Relaxed structures: R3m CsGeI3(11-20) on F-43m AlSb(110)

1 cell of CsGeI3(11-20) on 2 of AlSb(110), with [1-10-1] along [001]; the film is strained by +4.5% and +1.6% in the plane and −1.4% along its normal. The learned potential PET-MAD placed the film on the substrate, for up to three pairs of terminations. DFT then relaxed up to 6 Å on each side of the interface, with the rest of the substrate held and the rest of the film rigid, and the same atoms of each slab alone.

The interface (22 Al, 6 Cs, 6 Ge, 18 I and 22 Sb atoms), relaxed in r2SCAN+rVV10:
74
Lattice="0 6.1652 0 -8.7189 0 0 0 0 61.44" pbc="T T F"
Sb -6.543 1.735 6.666
Sb -2.184 1.735 6.666
Al -4.366 0.486 7.476
Al -0.007 0.486 7.476
Al -6.537 3.056 8.994
Al -2.177 3.056 8.994
Sb -8.717 4.606 9.132
Sb -4.357 4.606 9.132
Sb -6.538 1.57 11.246
Sb -2.178 1.57 11.246
Al -4.36 0.02 11.292
Al -0.001 0.02 11.292
Al -6.539 3.083 13.449
Al -2.18 3.083 13.449
Sb -4.359 4.624 13.449
Sb 0 4.624 13.449
Al -4.359 0 15.629
Al 0 0 15.629
Sb -6.539 1.541 15.629
Sb -2.18 1.541 15.629
Al -6.539 3.083 17.808
Al -2.18 3.083 17.808
Sb -4.359 4.624 17.808
Sb 0 4.624 17.808
Al -4.359 0 19.988
Al 0 0 19.988
Sb -6.539 1.541 19.988
Sb -2.18 1.541 19.988
Al -6.539 3.083 22.168
Al -2.18 3.083 22.168
Sb -4.359 4.624 22.168
Sb 0 4.624 22.168
Al -4.354 0.026 24.318
Sb -6.551 1.539 24.34
Al -8.713 6.155 24.347
Sb -2.158 1.551 24.366
Sb -4.388 4.542 26.41
Al -2.152 3.129 26.536
Al -6.573 3.022 26.556
Sb -8.694 4.665 26.564
Al -4.401 0.078 28.389
Al -8.569 0.101 28.716
Sb -2.166 1.547 28.693
Sb -6.441 1.706 28.848
I -8.697 4.783 30.842
I -4.214 4.969 30.815
Ge -3.734 2.137 30.851
Cs -7.079 1.585 32.579
I -2.061 2.125 33.127
I -5.637 4.611 34.598
Cs -3.496 1.64 36.526
I -7.896 1.716 36.526
Ge -7.586 4.484 36.528
I -5.733 4.763 38.552
I -1.38 4.758 38.602
Cs -7.855 1.64 40.636
I -3.537 1.716 40.636
Ge -3.227 4.484 40.638
I -5.74 4.758 42.712
I -1.374 4.763 42.662
Cs -3.496 1.64 44.746
I -7.896 1.716 44.746
Ge -7.586 4.484 44.748
I -5.733 4.763 46.772
I -1.38 4.758 46.822
Cs -7.855 1.64 48.856
I -3.537 1.716 48.855
Ge -3.227 4.484 48.858
I -5.916 4.714 50.798
I -1.484 4.643 51.014
Cs -3.61 1.492 52.688
I -7.708 1.755 53.066
Ge -7.239 4.476 53.185
I -5.014 4.505 54.749

The strained slab of R3m CsGeI3(11-20) alone (6 Cs, 6 Ge and 18 I atoms), relaxed in r2SCAN+rVV10:
30
Lattice="0 6.1652 0 -8.7189 0 0 0 0 38.4" pbc="T T F"
I -0.742 4.808 7.161
Ge -2.93 4.876 8.749
I -3.373 1.438 8.868
Cs -8.055 1.645 9.207
I -5.866 4.595 10.89
I -1.581 4.719 11.116
Cs -3.494 1.618 13.041
I -7.894 1.694 13.04
Ge -7.584 4.462 13.042
I -5.731 4.74 15.067
I -1.378 4.736 15.117
Cs -7.853 1.618 17.151
I -3.535 1.694 17.15
Ge -3.225 4.462 17.152
I -5.738 4.736 19.227
I -1.372 4.74 19.177
Cs -3.494 1.618 21.261
I -7.894 1.694 21.26
Ge -7.584 4.462 21.262
I -5.731 4.74 23.287
I -1.378 4.736 23.337
Cs -7.853 1.618 25.371
I -3.535 1.694 25.37
Ge -3.225 4.462 25.372
I -5.914 4.692 27.313
I -1.482 4.621 27.528
Cs -3.608 1.47 29.202
I -7.706 1.733 29.58
Ge -7.237 4.454 29.7
I -5.012 4.483 31.264
